Relaxed point defects in MgBeTe2 (I-42d)

Each is one defect in a periodic cell, named by the atoms that it adds and removes. Nearby atoms may have rearranged, and its site needn't be the most stable one. Unless it was free, the lattice is the bulk crystal's, which may come from another functional.

Cl in place of one Te atom (Be12ClMg12Te23, charge -3), relaxed in HSE06:
48
Lattice="3.0645 -9.1936 -5.8421 3.0645 9.1936 -5.8421 9.1936 -3.0645 5.8421" pbc="T T T"
Mg 6.448 0.059 -11.072
Mg 6.305 -2.541 -9.059
Be 7.33 0.32 -8.631
Te 4.719 -4.525 -7.607
Te 4.513 1.182 -7.234
Te 7.526 -1.362 -6.912
Mg 8.497 1.979 -6.902
Be 6.212 -5.761 -6.141
Mg 3.078 -3.123 -5.835
Mg 9.383 -3.065 -5.787
Mg 3.07 3.089 -5.827
Be 5.922 -0.07 -5.628
Cl 5.041 -6.972 -5.105
Te 13.31 -4.548 -4.505
Te 7.471 -4.508 -4.398
Te 7.32 1.514 -4.372
Te 4.891 4.683 -4.433
Te 11.072 -1.475 -4.305
Te 4.722 -1.58 -4.19
Mg 3.415 -6.508 -3.025
Be 6.139 3.147 -3.002
Be 6.137 -3.095 -2.853
Be 12.186 -3.121 -2.865
Mg 9.178 0.031 -2.933
Mg 9.135 -6.172 -2.835
Mg 2.962 0.051 -2.791
Te 7.708 4.359 -1.553
Te 7.958 -8.144 -1.453
Te 4.687 -4.438 -1.476
Te 10.735 1.827 -1.465
Te 4.643 1.901 -1.52
Te 10.679 -4.358 -1.402
Te 7.683 -1.787 -1.428
Te 10.98 -10.523 -1.292
Te 1.538 -1.768 -1.293
Be 3.244 -3.095 -0.055
Be 9.102 3.025 -0.029
Be 9.432 -9.178 0.092
Be 9.159 -3.117 0.095
Mg 6.019 -0.054 0.051
Te 7.944 -4.722 1.419
Te 4.308 -1.587 1.509
Te 10.446 -1.491 1.483
Te 7.865 1.504 1.455
Te 10.675 -7.764 1.654
Mg 6.318 -2.997 2.847
Be 9.281 -6.059 2.946
Be 9.229 0.063 2.978

I in place of one Te atom (Be24IMg24Te47, charge +1), relaxed in r2SCAN+rVV10:
96
Lattice="-9.1936 -9.1936 -5.8421 9.1936 -9.1936 -5.8421 6.1291 -6.1291 11.6842" pbc="T T T"
I 1.758 -16.853 -10.222
Mg -0.117 -15.228 -8.666
Te 1.514 -19.676 -7.285
Te -4.598 -13.526 -7.299
Te 1.551 -13.529 -7.299
Mg 3.057 -15.324 -5.799
Be -0.004 -12.257 -5.838
Be 6.12 -12.27 -5.844
Mg -3.037 -9.185 -5.836
Mg 3.055 -9.192 -5.842
Te 4.858 -19.916 -4.379
Te 1.258 -16.859 -4.368
Te -1.266 -13.796 -4.389
Te 4.865 -13.789 -4.374
Te -4.861 -10.725 -4.392
Te 1.262 -10.731 -4.382
Te 7.377 -10.747 -4.353
Te -1.252 -7.66 -4.38
Te 4.859 -7.663 -4.378
Mg 3.059 -18.39 -2.909
Be -0.007 -15.32 -2.913
Be 6.126 -15.325 -2.916
Mg -3.052 -12.272 -2.913
Mg 3.06 -12.257 -2.916
Mg 9.19 -12.299 -2.92
Be 0.003 -9.198 -2.918
Be 6.108 -9.193 -2.916
Mg -3.036 -6.137 -2.923
Mg 3.056 -6.132 -2.914
Be -6.03 -9.346 -2.785
Te 4.593 -22.705 -1.461
Te -1.537 -16.587 -1.46
Te 4.586 -16.581 -1.461
Te 1.526 -14.055 -1.46
Te -1.539 -10.457 -1.465
Te 4.593 -10.461 -1.457
Te -4.602 -7.917 -1.45
Te 1.529 -7.934 -1.457
Te 7.658 -7.942 -1.456
Te -1.532 -4.33 -1.458
Te 7.651 -14.064 -1.448
Mg 6.122 -18.35 0.009
Be 3.057 -15.314 0.001
Be 9.193 -15.322 0.003
Mg 0 -12.251 -0.008
Mg 6.121 -12.258 0.009
Be -3.057 -9.202 0.008
Be 3.061 -9.195 0.002
Be 9.19 -9.19 0.024
Mg -0.001 -6.138 -0.004
Mg 6.113 -6.134 0.015
Be 3.06 -3.084 0.006
Te 4.309 -19.901 1.441
Te -1.808 -13.783 1.447
Te 1.799 -16.856 1.457
Te 7.93 -16.848 1.469
Te 4.321 -13.789 1.468
Te 10.451 -13.789 1.466
Te 1.796 -10.728 1.462
Te 7.927 -10.726 1.465
Te -1.807 -7.66 1.46
Te 4.324 -7.671 1.466
Te 1.8 -4.609 1.458
Be 3.053 -18.375 2.93
Be 9.191 -18.372 2.921
Mg -0.01 -15.321 2.882
Mg 6.128 -15.311 2.927
Mg 12.244 -15.324 2.914
Be -3.067 -12.263 2.903
Be 9.19 -12.256 2.927
Be 3.067 -12.248 2.919
Mg 0.012 -9.174 2.902
Mg 6.126 -9.196 2.927
Be 3.064 -6.138 2.924
Te 4.597 -17.12 4.382
Te 10.724 -17.123 4.385
Te 1.522 -13.535 4.378
Te 7.66 -13.517 4.384
Te -1.553 -10.967 4.368
Te 4.592 -10.994 4.388
Te 10.722 -10.995 4.386
Te 1.53 -7.396 4.39
Te 4.595 -4.868 4.376
Be 0.091 -12.111 5.716
Be 6.133 -12.251 5.843
Be 12.236 -12.262 5.845
Mg 3.078 -9.184 5.837
Mg 9.187 -9.192 5.841
Be 6.124 -6.132 5.837
Mg 3.076 -3.091 5.861
Te 1.269 -10.729 7.316
Te 7.394 -10.721 7.31
Te 4.863 -7.655 7.311
Be 6.125 -9.194 8.762
Te 7.678 -7.925 10.225
Mg 6.011 -6.225 11.593

I in place of one Te atom (Be24IMg24Te47, charge -1), relaxed in r2SCAN+rVV10:
96
Lattice="-9.1936 -9.1936 -5.8421 9.1936 -9.1936 -5.8421 6.1291 -6.1291 11.6842" pbc="T T T"
I 1.744 -16.746 -10.298
Mg -0.08 -15.238 -8.732
Te 1.363 -19.559 -7.37
Te -4.591 -13.529 -7.364
Te 1.542 -13.536 -7.294
Be -0.052 -18.325 -5.854
Mg 3.092 -15.389 -5.896
Be -6.105 -12.27 -5.895
Be 6.124 -12.253 -5.874
Mg -3.059 -15.219 -5.777
Be -0.046 -12.295 -5.798
Te -4.923 -10.599 -4.637
Te 1.231 -16.804 -4.396
Te 4.85 -13.792 -4.425
Te 1.272 -10.72 -4.411
Te 7.391 -10.74 -4.383
Te -1.24 -7.659 -4.418
Te 4.868 -7.667 -4.435
Te 4.913 -19.881 -4.324
Te -1.388 -13.634 -4.241
Mg 3.046 -18.367 -2.964
Be -0.051 -15.248 -2.953
Mg 3.056 -12.267 -2.955
Mg 3.084 -6.139 -2.96
Be 6.132 -15.289 -2.927
Mg 9.209 -12.28 -2.918
Be 0.02 -9.189 -2.93
Be 6.123 -9.172 -2.944
Mg -3.076 -6.212 -2.912
Mg -3.542 -11.958 -2.592
Be -5.442 -10.219 -2.228
Te 4.607 -22.724 -1.479
Te -1.469 -16.628 -1.462
Te 4.581 -16.562 -1.489
Te 1.531 -14.038 -1.474
Te 7.655 -14.047 -1.456
Te 4.601 -10.468 -1.507
Te -1.486 -10.415 -1.451
Te 1.551 -7.905 -1.483
Te 7.599 -7.853 -1.466
Te -1.545 -4.37 -1.466
Te -4.562 -8.034 -1.445
Mg -5.814 -12.019 -0.422
Be 3.073 -21.449 -0.039
Mg 0.038 -18.411 0
Mg 6.146 -18.325 -0.038
Be 3.061 -15.299 -0.019
Be 9.258 -15.256 -0.002
Mg -0.018 -12.258 -0.026
Mg 6.141 -12.231 -0.008
Be 3.079 -9.198 -0.05
Mg 0.052 -6.098 0.009
Be -2.991 -9.161 0.055
Te 10.589 -13.648 1.291
Te 4.334 -19.882 1.395
Te 7.972 -16.825 1.436
Te -1.8 -13.805 1.447
Te 4.335 -13.775 1.447
Te 1.807 -10.72 1.413
Te 4.344 -7.688 1.404
Te 1.804 -16.829 1.457
Te 7.919 -10.693 1.452
Te -1.75 -7.594 1.48
Te 1.858 -4.589 1.475
Mg 12.235 -15.257 2.822
Be 9.255 -12.263 2.826
Be 3.073 -18.371 2.896
Be 9.192 -18.376 2.91
Mg -0.007 -15.318 2.926
Mg 6.153 -15.314 2.89
Be -3.06 -12.254 2.911
Be 3.071 -12.22 2.887
Mg 0.027 -9.17 2.867
Mg 6.134 -9.17 2.919
Be 3.084 -6.211 2.909
Te 4.637 -17.131 4.338
Te 10.749 -17.099 4.328
Te 1.534 -13.479 4.347
Te 7.698 -13.512 4.322
Te 10.742 -10.994 4.346
Te -1.526 -10.932 4.33
Te 4.606 -10.982 4.366
Te 1.524 -7.42 4.376
Te 4.637 -5.101 4.387
Be 0.046 -12.111 5.727
Mg 3.12 -15.3 5.758
Mg 9.193 -15.329 5.797
Be 6.157 -12.258 5.805
Mg 3.074 -9.194 5.829
Be 6.172 -6.232 5.85
Te 1.28 -10.735 7.312
Te 7.402 -10.729 7.285
Te 4.861 -7.696 7.32
Be 6.094 -9.23 8.758
Te 7.635 -7.951 10.192
Mg 6.079 -6.178 11.632

I in place of one Te atom (Be24IMg24Te47, atomic moments summing to 0.3 μB), relaxed in r2SCAN+rVV10:
96
Lattice="-9.1936 -9.1936 -5.8421 9.1936 -9.1936 -5.8421 6.1291 -6.1291 11.6842" pbc="T T T"
I 1.757 -16.761 -10.283
Mg -0.071 -15.237 -8.725
Te 1.413 -19.63 -7.33
Te -4.593 -13.52 -7.328
Te 1.547 -13.522 -7.294
Be 6.126 -12.253 -5.856
Be -0.03 -18.349 -5.822
Mg 3.076 -15.357 -5.846
Mg -3.06 -15.266 -5.805
Be -0.017 -12.264 -5.823
Te -4.869 -10.697 -4.496
Te 4.886 -19.881 -4.357
Te 1.254 -16.833 -4.377
Te 4.861 -13.786 -4.394
Te 1.269 -10.719 -4.394
Te 7.396 -10.727 -4.378
Te -1.243 -7.654 -4.39
Te 4.87 -7.655 -4.397
Te -1.312 -13.719 -4.319
Mg 3.063 -18.375 -2.928
Be -0.022 -15.287 -2.928
Be 6.133 -15.295 -2.906
Mg 3.058 -12.258 -2.93
Mg 9.191 -12.294 -2.932
Be 0.013 -9.19 -2.919
Be 6.126 -9.179 -2.927
Mg -3.074 -6.181 -2.917
Mg 3.071 -6.127 -2.936
Mg -3.204 -12.146 -2.822
Be -5.505 -10.073 -2.24
Te 4.606 -22.701 -1.467
Te -1.514 -16.585 -1.453
Te 4.584 -16.563 -1.467
Te 1.526 -14.046 -1.46
Te 4.605 -10.458 -1.477
Te 1.545 -7.915 -1.47
Te 7.643 -7.888 -1.461
Te -1.547 -4.342 -1.473
Te 7.66 -14.045 -1.441
Te -1.509 -10.428 -1.445
Te -4.566 -7.987 -1.418
Mg -6.01 -12.133 -0.176
Be 3.066 -21.441 -0.009
Mg 0.008 -18.386 -0.002
Mg 6.14 -18.331 -0.01
Be 3.061 -15.299 0
Be 9.236 -15.277 0.009
Mg -0.003 -12.245 -0.006
Mg 6.134 -12.24 0.011
Be 3.076 -9.19 -0.02
Mg 0.014 -6.115 -0.011
Be 3.069 -3.089 -0.018
Be -3 -9.156 0.058
Te 4.325 -19.879 1.429
Te 10.534 -13.71 1.394
Te 1.812 -10.716 1.446
Te 4.34 -7.666 1.437
Te 1.796 -16.836 1.457
Te 7.959 -16.827 1.453
Te -1.804 -13.776 1.455
Te 4.332 -13.776 1.465
Te 7.923 -10.704 1.469
Te -1.759 -7.612 1.497
Te 1.822 -4.602 1.462
Be 3.063 -18.364 2.915
Be 9.196 -18.367 2.917
Mg -0.011 -15.312 2.909
Mg 6.148 -15.309 2.913
Mg 12.246 -15.281 2.884
Be 9.229 -12.25 2.887
Be -3.064 -12.235 2.911
Be 3.069 -12.236 2.914
Mg 0.043 -9.152 2.9
Mg 6.131 -9.175 2.927
Be 3.081 -6.154 2.914
Te -1.534 -10.926 4.34
Te 4.614 -17.116 4.366
Te 10.74 -17.107 4.362
Te 1.521 -13.498 4.373
Te 7.685 -13.505 4.36
Te 4.601 -10.983 4.383
Te 10.735 -10.984 4.377
Te 1.549 -7.384 4.393
Te 4.614 -4.937 4.377
Be 0.032 -12.117 5.738
Mg 3.099 -15.298 5.819
Mg 9.198 -15.317 5.825
Be 6.146 -12.249 5.83
Mg 3.082 -9.179 5.845
Be 6.142 -6.15 5.85
Te 1.269 -10.731 7.319
Te 7.395 -10.715 7.304
Te 4.864 -7.656 7.317
Be 6.115 -9.194 8.765
Te 7.659 -7.927 10.225
Mg 6.075 -6.159 11.634

I in place of one Te atom (Be12IMg12Te23, charge +1), relaxed in HSE06:
48
Lattice="3.0645 -9.1936 -5.8421 3.0645 9.1936 -5.8421 9.1936 -3.0645 5.8421" pbc="T T T"
Mg 6.127 -3.071 -8.79
Mg 5.997 3.172 -8.664
Be 9.272 -0.134 -8.644
Te 4.565 -4.852 -7.318
Te 7.638 -1.271 -7.289
Te 4.589 1.25 -7.307
Be 6.204 -5.993 -5.969
Mg 9.202 -3.072 -5.833
Be 6.123 0.015 -5.832
Be 12.241 -0.002 -5.841
Mg 9.176 3.071 -5.81
Be 6.111 6.123 -5.847
I 4.828 -7.652 -4.388
Te 7.368 -4.594 -4.373
Te 13.487 -4.605 -4.366
Te 4.866 -1.523 -4.391
Te 10.99 -1.518 -4.384
Te 7.372 1.535 -4.372
Te 4.866 4.596 -4.397
Mg 3.049 0.014 -2.958
Mg 9.2 -6.132 -2.934
Be 12.234 -3.052 -2.931
Be 6.111 -3.043 -2.929
Mg 9.186 0.011 -2.915
Be 6.123 3.079 -2.932
Mg 9.178 6.13 -2.925
Te 10.712 -10.43 -1.469
Te 7.645 -7.921 -1.454
Te 4.6 -4.315 -1.461
Te 10.705 -4.305 -1.476
Te 1.541 -1.797 -1.472
Te 7.645 -1.801 -1.47
Te 4.584 1.81 -1.476
Te 10.727 1.822 -1.467
Te 7.65 4.326 -1.465
Mg 12.126 6.036 -0.111
Mg 12.24 -6.093 -0.008
Be 9.173 -3.058 -0.016
Mg 6.135 0.012 -0.008
Mg 12.24 0.004 -0.008
Be 9.185 3.063 -0.018
Te 10.425 -7.635 1.438
Te 4.31 -1.525 1.447
Te 10.431 -1.526 1.444
Te 7.934 1.537 1.447
Te 7.923 -4.578 1.456
Be 9.171 -6.109 2.912
Be 9.182 -0.003 2.894

I in place of one Te atom (Be12IMg12Te23, atomic moments summing to 0.3 μB), relaxed in HSE06:
48
Lattice="3.0645 -9.1936 -5.8421 3.0645 9.1936 -5.8421 9.1936 -3.0645 5.8421" pbc="T T T"
Mg 6.126 -3.054 -8.854
Mg 6.03 3.148 -8.713
Be 9.783 -0.843 -8.104
Te 4.563 -4.799 -7.375
Te 7.53 -1.246 -7.336
Te 4.566 1.262 -7.315
Be 6.155 -5.947 -5.969
Mg 9.299 -2.94 -6.034
Be 6.085 0.022 -5.832
Mg 9.199 3.055 -5.811
I 4.799 -7.506 -4.488
Te 7.432 -4.524 -4.457
Te 13.472 -4.576 -4.397
Te 4.836 -1.511 -4.384
Te 11.007 -1.5 -4.367
Te 7.365 1.52 -4.385
Te 4.877 4.587 -4.421
Mg 9.134 -6.144 -2.954
Be 6.133 -3.054 -2.972
Be 12.203 -3.056 -2.92
Mg 3.022 0.006 -2.934
Mg 9.187 0 -2.925
Be 6.107 3.051 -2.946
Mg 9.015 6.249 -2.819
Te 10.722 -10.401 -1.45
Te 4.626 -4.337 -1.492
Te 10.66 -4.32 -1.474
Te 1.512 -1.795 -1.451
Te 7.639 -1.799 -1.479
Te 4.544 1.831 -1.488
Te 10.715 1.819 -1.465
Te 7.645 4.248 -1.478
Te 7.678 -7.977 -1.411
Mg 12.17 6.114 -0.069
Mg 12.234 -6.084 -0.027
Be 3.07 -3.097 -0.043
Be 9.135 -3.067 0.009
Mg 6.125 0.035 -0.044
Mg 12.228 0.002 -0.018
Be 9.175 3.048 -0.013
Be 9.226 -9.149 0.053
Te 4.303 -1.509 1.345
Te 10.42 -1.526 1.446
Te 10.446 -7.582 1.483
Te 7.844 -4.523 1.516
Te 7.913 1.538 1.451
Be 9.137 -6.067 2.917
Be 9.171 0.008 2.899

I in place of one Te atom (Be12IMg12Te23, charge -1), relaxed in HSE06:
48
Lattice="3.0645 -9.1936 -5.8421 3.0645 9.1936 -5.8421 9.1936 -3.0645 5.8421" pbc="T T T"
Mg 6.149 -3.05 -8.834
Mg 6.007 3.158 -8.728
Be 9.858 -0.991 -8.076
Te 4.576 -4.797 -7.37
Te 7.483 -1.174 -7.395
Te 4.548 1.281 -7.307
Mg 9.497 -2.812 -6.277
Be 6.189 -5.925 -5.968
Be 6.073 0.02 -5.858
I 4.807 -7.471 -4.475
Te 7.494 -4.473 -4.525
Te 13.458 -4.606 -4.376
Te 4.835 -1.511 -4.386
Te 7.372 1.502 -4.413
Te 4.916 4.6 -4.413
Te 11.031 -1.493 -4.334
Mg 9.104 -6.142 -2.965
Be 6.16 -3.072 -3.009
Be 6.127 3.02 -2.956
Be 12.193 -3.061 -2.895
Mg 3.013 -0.019 -2.912
Mg 9.191 -0.01 -2.934
Be 12.145 3.154 -2.937
Mg 8.693 6.445 -2.583
Te 4.645 -4.36 -1.526
Te 10.643 -4.332 -1.454
Te 1.481 -1.814 -1.459
Te 7.652 -1.808 -1.494
Te 4.537 1.832 -1.515
Te 7.675 4.103 -1.454
Te 10.757 -10.418 -1.401
Te 7.677 -8.005 -1.427
Te 10.73 1.779 -1.449
Be 3.102 -3.093 -0.084
Mg 6.144 0.04 -0.087
Mg 6.171 -6.138 0.03
Mg 12.233 -6.088 -0.026
Be 9.103 -3.088 0.044
Mg 12.246 0.005 0.019
Be 9.19 2.971 0.021
Mg 12.182 6.09 -0.021
Be 9.233 -9.149 0.055
Te 4.25 -1.419 1.207
Te 10.421 -7.554 1.484
Te 10.422 -1.536 1.461
Te 7.911 1.497 1.49
Te 7.758 -4.463 1.576
Be 9.177 -0.019 2.938

V in place of one Mg atom (Be12Mg11Te24V, charge +3), loosely relaxed in r2SCAN+rVV10:
48
Lattice="3.0645 -9.1936 -5.8421 3.0645 9.1936 -5.8421 9.1936 -3.0645 5.8421" pbc="T T T"
Mg 6.039 3.089 -8.76
Mg 6.206 -3.057 -8.745
Be 9.224 -0.161 -8.67
Te 4.585 -4.823 -7.329
Te 4.625 1.271 -7.281
Te 7.64 -1.279 -7.23
Be 6.157 -6.052 -5.955
Mg 9.157 3.046 -5.875
Mg 9.129 -3.13 -5.779
Be 6.104 0.001 -5.781
Be 12.166 0.049 -5.758
Mg 3.083 3.057 -5.838
Be 6.204 6.08 -5.728
Te 4.753 -7.834 -4.522
Te 13.657 -4.423 -4.521
Te 10.973 -1.543 -4.401
Te 7.387 1.541 -4.373
Te 4.869 4.592 -4.371
Te 7.298 -4.661 -4.329
Te 4.82 -1.532 -4.348
Be 12.128 3.052 -3.005
Mg 9.203 -6.126 -2.949
Be 6.085 -3.054 -2.911
Be 12.231 -2.919 -2.861
Mg 9.156 -0.009 -2.927
Mg 3.089 0.076 -2.935
Be 6.147 3.057 -2.911
Mg 9.197 6.04 -2.924
Te 7.674 -7.952 -1.515
Te 4.535 -4.319 -1.489
Te 10.755 -4.322 -1.537
Te 7.654 -1.818 -1.479
Te 10.75 1.779 -1.479
Te 10.855 -10.522 -1.355
Te 4.616 1.804 -1.429
Te 7.649 4.327 -1.415
Te 1.387 -1.708 -1.348
Be 9.207 -3.064 -0.065
Be 9.196 2.996 -0.098
Mg 12.249 -6.078 -0.02
Mg 6.195 0.013 -0.009
Te 10.448 -7.613 1.439
Te 7.912 -4.588 1.382
Te 10.468 -1.559 1.419
Te 4.381 -1.523 1.474
Te 7.99 1.555 1.481
Be 9.326 0.025 2.837
V 9.192 -3.051 5.789

V in place of one Mg atom (Be12Mg11Te24V, charge +1, atomic moments summing to 1.8 μB), loosely relaxed in r2SCAN+rVV10:
48
Lattice="3.0645 -9.1936 -5.8421 3.0645 9.1936 -5.8421 9.1936 -3.0645 5.8421" pbc="T T T"
Mg 6.168 -3.05 -8.767
Mg 6.091 3.064 -8.774
Be 9.193 -0.061 -8.747
Te 4.601 -4.833 -7.327
Te 7.656 -1.27 -7.27
Te 4.602 1.271 -7.294
Be 6.127 -6.114 -5.898
Mg 9.177 3.059 -5.86
Mg 9.161 -3.096 -5.817
Be 6.116 0.003 -5.823
Be 12.218 0.015 -5.801
Mg 3.071 3.07 -5.844
Be 6.153 6.115 -5.79
Te 4.82 -7.716 -4.44
Te 7.344 -4.628 -4.364
Te 13.568 -4.542 -4.435
Te 4.839 -1.529 -4.37
Te 10.97 -1.533 -4.384
Te 7.392 1.538 -4.382
Te 4.867 4.594 -4.375
Mg 9.194 -6.125 -2.939
Be 6.101 -3.064 -2.921
Be 12.259 -3.012 -2.916
Mg 3.069 0.031 -2.924
Mg 9.169 -0.004 -2.924
Be 6.136 3.059 -2.921
Be 12.207 3.072 -2.941
Mg 9.203 6.091 -2.912
Te 7.662 -7.935 -1.492
Te 4.56 -4.33 -1.479
Te 10.74 -4.33 -1.498
Te 7.653 -1.81 -1.471
Te 4.608 1.799 -1.454
Te 10.725 1.787 -1.476
Te 10.775 -10.47 -1.421
Te 1.491 -1.769 -1.417
Te 7.653 4.328 -1.446
Mg 12.254 -6.113 -0.011
Be 9.2 -3.064 -0.032
Mg 6.157 0.006 -0.004
Be 9.204 3.046 -0.044
Te 7.921 -4.593 1.424
Te 10.466 -1.538 1.439
Te 10.452 -7.636 1.459
Te 4.366 -1.535 1.476
Te 7.954 1.543 1.468
Be 9.248 0.009 2.892
V 9.189 -3.061 5.817

V in place of one Mg atom (Be12Mg11Te24V, charge -1, atomic moments summing to 3 μB), loosely relaxed in r2SCAN+rVV10:
48
Lattice="3.0645 -9.1936 -5.8421 3.0645 9.1936 -5.8421 9.1936 -3.0645 5.8421" pbc="T T T"
Mg 6.106 -3.001 -8.879
Te 7.644 -1.249 -7.35
Te 4.636 -4.812 -7.329
Te 4.59 1.262 -7.345
Be 6.171 -6.089 -5.862
Mg 9.191 -3.037 -5.89
Be 6.11 -0.003 -5.868
Be 6.161 6.071 -5.852
Mg 3.073 -3.064 -5.842
V 15.314 -3.06 -5.832
Te 4.933 -7.659 -4.476
Te 13.452 -4.591 -4.454
Te 7.423 -4.55 -4.392
Te 4.836 -1.502 -4.364
Te 10.968 -1.507 -4.404
Te 7.396 1.527 -4.403
Te 4.856 4.564 -4.397
Be 6.141 -9.181 -2.974
Mg 3.093 -6.206 -3.033
Be 12.232 -3.076 -2.965
Mg 9.189 -6.111 -2.929
Be 6.117 -3.058 -2.931
Mg 9.174 -0.009 -2.923
Be 6.124 3.049 -2.941
Be 12.276 3.06 -2.869
Mg 3 -0.026 -2.828
Mg 9.272 6.154 -2.814
Te 7.642 -7.893 -1.478
Te 4.595 -4.378 -1.509
Te 10.72 -4.326 -1.453
Te 4.617 1.793 -1.464
Te 10.704 1.775 -1.452
Te 7.647 4.318 -1.476
Te 10.741 -10.386 -1.382
Te 1.534 -1.852 -1.373
Te 7.651 -1.806 -1.445
Be 9.176 -9.138 -0.008
Mg 6.132 -6.108 0.003
Be 9.191 -3.069 0.025
Mg 6.103 -0.025 0.027
Mg 12.25 -0.032 -0.009
Be 9.148 3.034 0.003
Te 10.463 -7.644 1.476
Te 7.931 -4.6 1.494
Te 4.362 -1.596 1.496
Te 10.457 -1.535 1.495
Te 7.892 1.51 1.472
Be 9.187 0.019 2.96

V in place of one Mg atom (Be12Mg11Te24V, charge -3, atomic moments summing to 3.1 μB), relaxed in r2SCAN+rVV10:
48
Lattice="3.0645 -9.1936 -5.8421 3.0645 9.1936 -5.8421 9.1936 -3.0645 5.8421" pbc="T T T"
V 6.12 -0.003 -11.548
Mg 6.114 -2.936 -8.911
Te 4.662 -4.818 -7.333
Te 7.663 -1.248 -7.315
Te 4.583 1.249 -7.306
Be 6.18 -6.11 -5.856
Mg 3.091 -3.075 -5.86
Mg 9.204 -3.032 -5.869
Be 6.126 -0.009 -5.853
Te 4.969 -7.677 -4.445
Te 7.434 -4.558 -4.374
Te 13.42 -4.581 -4.419
Te 4.848 -1.508 -4.357
Te 10.996 -1.51 -4.38
Te 7.4 1.54 -4.394
Te 4.84 4.589 -4.401
Mg 3.067 -6.289 -3.088
Be 6.149 -9.183 -2.959
Be 6.108 3.072 -2.953
Mg 9.193 -6.123 -2.92
Be 6.11 -3.069 -2.929
Be 12.234 -3.092 -2.936
Mg 2.98 -0.024 -2.862
Mg 9.189 -0.002 -2.936
Te 7.676 -7.925 -1.452
Te 4.552 -4.382 -1.526
Te 4.615 1.79 -1.476
Te 10.7 1.803 -1.45
Te 7.639 4.336 -1.482
Te 10.799 -10.454 -1.398
Te 10.708 -4.331 -1.422
Te 1.481 -1.787 -1.398
Te 7.642 -1.795 -1.447
Be 3.044 -3.085 -0.051
Be 9.244 -9.188 -0.021
Mg 6.123 -6.112 -0.042
Be 9.172 -3.063 0.018
Mg 6.091 -0.02 0.027
Mg 12.241 -0.016 -0.028
Be 9.136 3.064 0.004
Te 10.481 -7.654 1.471
Te 7.914 -4.606 1.474
Te 4.343 -1.599 1.481
Te 10.445 -1.52 1.477
Te 7.89 1.518 1.473
Be 9.222 -6.115 2.949
Mg 6.215 -3.032 3.003
Be 9.184 0.008 2.957

V in place of one Mg atom (Be12Mg11Te24V, charge -2, atomic moments summing to 3.2 μB), loosely relaxed in r2SCAN+rVV10:
48
Lattice="3.0645 -9.1936 -5.8421 3.0645 9.1936 -5.8421 9.1936 -3.0645 5.8421" pbc="T T T"
V 6.115 -0.013 -11.619
Mg 6.114 -2.936 -8.911
Te 4.661 -4.812 -7.344
Te 7.661 -1.244 -7.327
Te 4.584 1.258 -7.316
Be 6.164 -6.119 -5.857
Mg 3.091 -3.073 -5.852
Mg 9.196 -3.033 -5.867
Be 6.122 -0.003 -5.856
Te 4.946 -7.691 -4.465
Te 7.425 -4.562 -4.386
Te 13.431 -4.568 -4.431
Te 4.843 -1.503 -4.361
Te 10.983 -1.504 -4.39
Te 7.404 1.538 -4.398
Te 4.849 4.582 -4.398
Mg 3.081 -6.272 -3.076
Be 6.144 -9.178 -2.969
Mg 9.19 -6.115 -2.915
Be 6.109 -3.07 -2.931
Be 12.235 -3.085 -2.943
Mg 9.186 0 -2.919
Be 6.115 3.062 -2.944
Mg 2.968 -0.023 -2.838
Te 7.665 -7.912 -1.464
Te 4.566 -4.386 -1.526
Te 4.616 1.783 -1.475
Te 7.64 4.335 -1.482
Te 10.781 -10.421 -1.398
Te 10.71 -4.327 -1.43
Te 1.503 -1.819 -1.394
Te 7.641 -1.799 -1.45
Te 10.703 1.799 -1.448
Be 9.225 -9.167 -0.022
Mg 6.129 -6.108 -0.03
Be 3.067 -3.099 -0.039
Be 9.17 -3.07 0.025
Mg 6.092 -0.026 0.041
Mg 12.244 -0.021 -0.008
Be 9.14 3.069 0.012
Te 10.478 -7.653 1.468
Te 7.923 -4.613 1.48
Te 4.356 -1.61 1.494
Te 10.439 -1.523 1.478
Te 7.886 1.523 1.467
Be 9.227 -6.124 2.96
Mg 6.238 -3.041 3.031
Be 9.179 0.018 2.96

V in place of one Mg atom (Be12Mg11Te24V, atomic moments summing to 2.5 μB), loosely relaxed in r2SCAN+rVV10:
48
Lattice="3.0645 -9.1936 -5.8421 3.0645 9.1936 -5.8421 9.1936 -3.0645 5.8421" pbc="T T T"
V 6.129 0.003 -11.492
Mg 6.123 -3.052 -8.817
Te 4.612 -4.826 -7.322
Te 7.647 -1.256 -7.334
Te 4.602 1.26 -7.346
Be 6.188 -6.057 -5.884
Mg 9.192 -3.055 -5.88
Be 6.113 -0.001 -5.859
Mg 3.065 -3.055 -5.841
Be 6.116 6.129 -5.833
Te 4.953 -7.597 -4.427
Te 13.435 -4.655 -4.432
Te 7.415 -4.557 -4.378
Te 4.839 -1.508 -4.372
Te 10.979 -1.526 -4.406
Te 7.396 1.531 -4.411
Te 4.852 4.576 -4.404
Mg 3.079 -6.129 -2.957
Be 6.128 3.052 -2.951
Be 6.149 -9.193 -2.934
Mg 9.194 -6.119 -2.935
Be 12.235 -3.066 -2.947
Be 6.116 -3.046 -2.929
Mg 3.032 0.001 -2.878
Mg 9.173 -0.014 -2.945
Be 12.235 3.075 -2.904
Mg 9.232 6.124 -2.871
Te 7.678 -7.922 -1.471
Te 4.579 -4.32 -1.481
Te 10.725 -4.33 -1.469
Te 7.655 -1.798 -1.461
Te 4.614 1.803 -1.469
Te 10.705 1.768 -1.48
Te 7.646 4.31 -1.477
Te 10.792 -10.487 -1.402
Te 1.472 -1.764 -1.402
Be 9.21 -9.189 0.006
Mg 6.126 -6.119 -0.019
Be 9.193 -3.063 -0.004
Mg 6.111 -0.018 0.003
Mg 12.254 -0.022 -0.027
Be 9.134 2.984 -0.032
Te 10.461 -7.639 1.474
Te 7.919 -4.594 1.451
Te 4.349 -1.559 1.486
Te 10.467 -1.536 1.46
Te 7.897 1.49 1.479
Be 9.212 -0.01 2.935
